Relaxed surfaces of CsNi2Te3 (R-3m)

Miller indices refer to the conventional cell with roughly a = 7.6 Å, c = 21.3 Å. A slab's termination, or an adsorbate's site, needn't be the most stable one. Unless it was free, the lattice is the bulk crystal's, which may come from another functional.

A (0001) slab (4 Cs, 8 Ni and 12 Te atoms), relaxed in r2SCAN+rVV10:
24
Lattice="7.5904 0 0 -3.7952 6.5735 0 0 0 28.9441" pbc="T T F"
Cs 0 0 8.248
Te 3.795 0.06 9.649
Te 1.95 3.257 9.649
Te 5.641 3.257 9.649
Ni 1.907 1.101 10.9
Ni 5.684 1.101 10.9
Ni 0 4.382 10.905
Ni 3.795 4.372 10.9
Te 0 2.117 12.143
Te -1.962 5.515 12.143
Te 1.962 5.515 12.143
Cs 3.795 2.191 13.644
Cs 0 4.382 15.3
Te 1.833 1.058 16.801
Te 5.757 1.058 16.801
Te 3.795 4.457 16.801
Ni 0 2.202 18.044
Ni 3.795 2.191 18.039
Ni -1.889 5.473 18.044
Ni 1.889 5.473 18.044
Te -1.846 3.317 19.295
Te 1.846 3.317 19.295
Te 0 6.513 19.295
Cs 0 0 20.697
